Relaxed structures from a DFT study of these cases:
- a full inhibitor layer of pyrrole (bound by pyrrole + OH* → C4H4N* + H2O) on amorphous HfO2 with 6.7 OH per nm²
- an inhibitor layer of pyrrole (bound by pyrrole + OH* → C4H4N* + H2O) on amorphous HfO2 with 6.7 OH per nm²

They can include metastable forms and reference structures, such as a clean host or a free molecule. Learned potentials proposed many of the starting structures, and made any amorphous part.

A slab (H14Hf28O63), relaxed in r2SCAN+rVV10 with the first 49 atoms held:
105
Lattice="11.0452 0 0 -0.3012 10.8186 0 0 0 30" pbc="T T F"
H 3.936 6.808 6
O 4.147 7.473 6.655
H 0.503 1.544 7.021
H 2.618 3.776 7.005
O 1.034 0.885 7.479
O 1.971 3.436 7.627
H 6.892 8.544 7.691
O 1.544 9.102 7.87
O 9.528 8.735 8.066
Hf 3.057 7.979 8.209
H 4.377 10.627 8.22
O 2.018 6.307 8.3
O 4.565 9.685 8.312
O 6.901 8.257 8.61
Hf -0.088 9.996 8.559
O 10.165 4.413 8.75
Hf 2.333 1.742 8.914
O 4.261 1.958 8.916
Hf 1.026 4.792 8.981
H 6.879 6.044 8.958
O 9.872 0.572 9.287
O 6.962 5.309 9.578
O 7.571 2.533 9.751
Hf 8.725 8.243 9.782
O 1.72 0.124 9.932
Hf 5.617 9.168 10.042
O 1.548 3.061 10.13
Hf 8.717 4.309 10.109
O 3.958 7.954 10.117
Hf 5.618 2.347 10.356
O 9.403 6.454 10.389
O 10.53 9.066 10.431
O 5.564 0.263 10.567
Hf 8.797 1.012 10.78
O 7.66 9.826 10.836
O 0.983 5.385 10.872
O 5.046 4.194 10.951
O 6.887 7.56 10.973
O 9.74 2.813 11.216
Hf 6.206 5.764 11.69
O 1.466 8.172 11.661
Hf 0.733 10.249 11.7
Hf -0.152 6.857 11.828
Hf 0.517 3.438 11.92
O 7.726 4.499 11.956
O 4.279 2.079 12.061
O 6.846 1.814 12.203
Hf 3.387 7.977 12.179
O 5.192 9.052 12.168
O 9.962 0.167 12.26
O 0.986 1.482 12.341
O 4.173 6.113 12.333
O 2.795 10.181 12.549
Hf 5.156 0.299 12.635
O 10.294 5.038 12.593
Hf 7.383 8.694 12.745
Hf 4.032 3.994 12.777
O 9.407 8.095 12.793
O 2.087 3.903 13.16
O 6.737 6.885 13.468
O 6.696 10.459 13.484
Hf 7.482 3.129 13.606
O 5.781 4.259 13.61
O 0.451 9.905 13.729
O 0.391 6.87 13.913
Hf 10.79 1.064 13.989
O -0.068 3.155 14.222
O 3.015 8.113 14.24
O 8.862 1.728 14.262
O 4.443 0.128 14.533
Hf 10.227 5.15 14.579
O 8.283 4.701 14.807
Hf 10.155 8.599 14.752
O 7.937 8.761 14.841
Hf 2.25 10.088 14.76
H 5.786 4.886 14.924
O 3.204 5.215 15.045
Hf 7.91 0.132 15.139
O 1.568 1.226 15.073
O 6.56 1.867 15.073
O 3.896 2.851 15.221
Hf 1.867 3.329 15.152
Hf 7.434 6.69 15.378
Hf 1.921 6.805 15.36
O 9.626 10.521 15.391
O 9.472 6.838 15.614
O 0.747 5.045 15.82
O 5.872 5.33 15.845
O 0.994 8.623 15.861
Hf 4.922 1.349 16.067
O 3.107 10.707 16.711
O 6.241 10.724 16.708
Hf 4.194 4.708 16.822
O 6.707 7.616 16.999
H 6.142 9.807 17.02
O 2.373 3.586 17.234
O 2.945 6.497 17.18
H 2.783 0.005 17.432
O 5.049 2.828 17.561
H 1.687 4.147 17.614
H 6.203 7.059 17.608
H 3.028 7.069 17.944
H 5.504 2.974 18.394
O 4.977 5.344 18.556
H 4.705 5.942 19.249

A slab (C12H23Hf28N3O60), relaxed in r2SCAN+rVV10 with the first 49 atoms held:
126
Lattice="11.0452 0 0 -0.3012 10.8186 0 0 0 30" pbc="T T F"
H 3.936 6.808 6
O 4.147 7.473 6.655
H 0.503 1.544 7.021
H 2.618 3.776 7.005
O 1.034 0.885 7.479
O 1.971 3.436 7.627
H 6.892 8.544 7.691
O 1.544 9.102 7.87
O 9.528 8.735 8.066
Hf 3.057 7.979 8.209
H 4.377 10.627 8.22
O 2.018 6.307 8.3
O 4.565 9.685 8.312
O 6.901 8.257 8.61
Hf -0.088 9.996 8.559
O 10.165 4.413 8.75
Hf 2.333 1.742 8.914
O 4.261 1.958 8.916
Hf 1.026 4.792 8.981
H 6.879 6.044 8.958
O 9.872 0.572 9.287
O 6.962 5.309 9.578
O 7.571 2.533 9.751
Hf 8.725 8.243 9.782
O 1.72 0.124 9.932
Hf 5.617 9.168 10.042
O 1.548 3.061 10.13
Hf 8.717 4.309 10.109
O 3.958 7.954 10.117
Hf 5.618 2.347 10.356
O 9.403 6.454 10.389
O 10.53 9.066 10.431
O 5.564 0.263 10.567
Hf 8.797 1.012 10.78
O 7.66 9.826 10.836
O 0.983 5.385 10.872
O 5.046 4.194 10.951
O 6.887 7.56 10.973
O 9.74 2.813 11.216
Hf 6.206 5.764 11.69
O 1.466 8.172 11.661
Hf 0.733 10.249 11.7
Hf -0.152 6.857 11.828
Hf 0.517 3.438 11.92
O 7.726 4.499 11.956
O 4.279 2.079 12.061
O 6.846 1.814 12.203
Hf 3.387 7.977 12.179
O 5.192 9.052 12.168
O 9.983 0.182 12.246
O 1.015 1.504 12.347
O 4.19 6.154 12.366
O 10.27 5.037 12.606
O 2.824 10.189 12.591
Hf 5.098 0.298 12.692
Hf 7.375 8.722 12.732
Hf 4.021 3.974 12.787
O 9.401 8.123 12.784
O 2.038 4.145 13.174
O 6.847 6.856 13.386
O 6.629 10.437 13.549
Hf 7.406 3.172 13.579
O 5.779 4.358 13.617
O 0.451 9.898 13.711
O 0.379 6.849 13.911
Hf 10.788 1.077 13.979
O -0.034 3.158 14.236
O 8.854 1.789 14.26
O 3.028 8.088 14.268
O 3.773 2.808 14.518
Hf 10.252 5.133 14.59
O 4.402 0.195 14.702
Hf 10.137 8.599 14.732
O 8.258 4.728 14.835
Hf 2.218 10.093 14.79
O 7.903 8.714 14.893
O 1.556 1.203 15.051
O 6.527 1.886 15.13
Hf 1.905 3.341 15.129
H 4.808 7.572 15.053
Hf 7.924 0.216 15.153
Hf 7.462 6.668 15.269
O 9.615 10.527 15.316
O 3.303 5.268 15.394
Hf 1.876 6.823 15.408
O 9.479 6.831 15.612
O 5.416 7.19 15.71
O 0.797 5.027 15.843
O 0.896 8.587 15.831
Hf 4.674 1.838 15.95
H 6.369 3.751 16.369
O 5.456 3.705 16.678
O 2.953 2.828 16.896
Hf 4.593 5.626 16.854
N 2.669 10.413 16.977
O 6.775 5.955 17.147
N 7.397 0.045 17.22
O 2.982 7.043 17.174
H 4.799 10.428 17.294
C 4.151 0.056 17.58
H 7.182 8.752 17.571
H 0.639 10.511 17.563
H 7.296 2.135 17.707
H 2.629 2.494 17.745
H 7.298 5.387 17.719
H 2.939 7.785 17.785
C 1.666 10.715 17.832
C 7.13 9.735 18.012
C 7.297 1.123 18.083
C 3.842 0.597 18.837
N 4.228 5.201 18.915
C 2.452 0.52 18.982
H 2.108 5.503 18.996
C 7.049 10.086 19.341
C 7.273 0.68 19.387
H 4.555 0.995 19.542
H 6.15 4.458 19.52
C 2.966 5.041 19.459
C 5.092 4.499 19.732
H 1.864 0.867 19.817
H 7.038 9.406 20.178
H 7.202 1.3 20.268
C 3.035 4.259 20.589
C 4.401 3.916 20.767
H 2.208 3.988 21.226
H 4.826 3.328 21.567
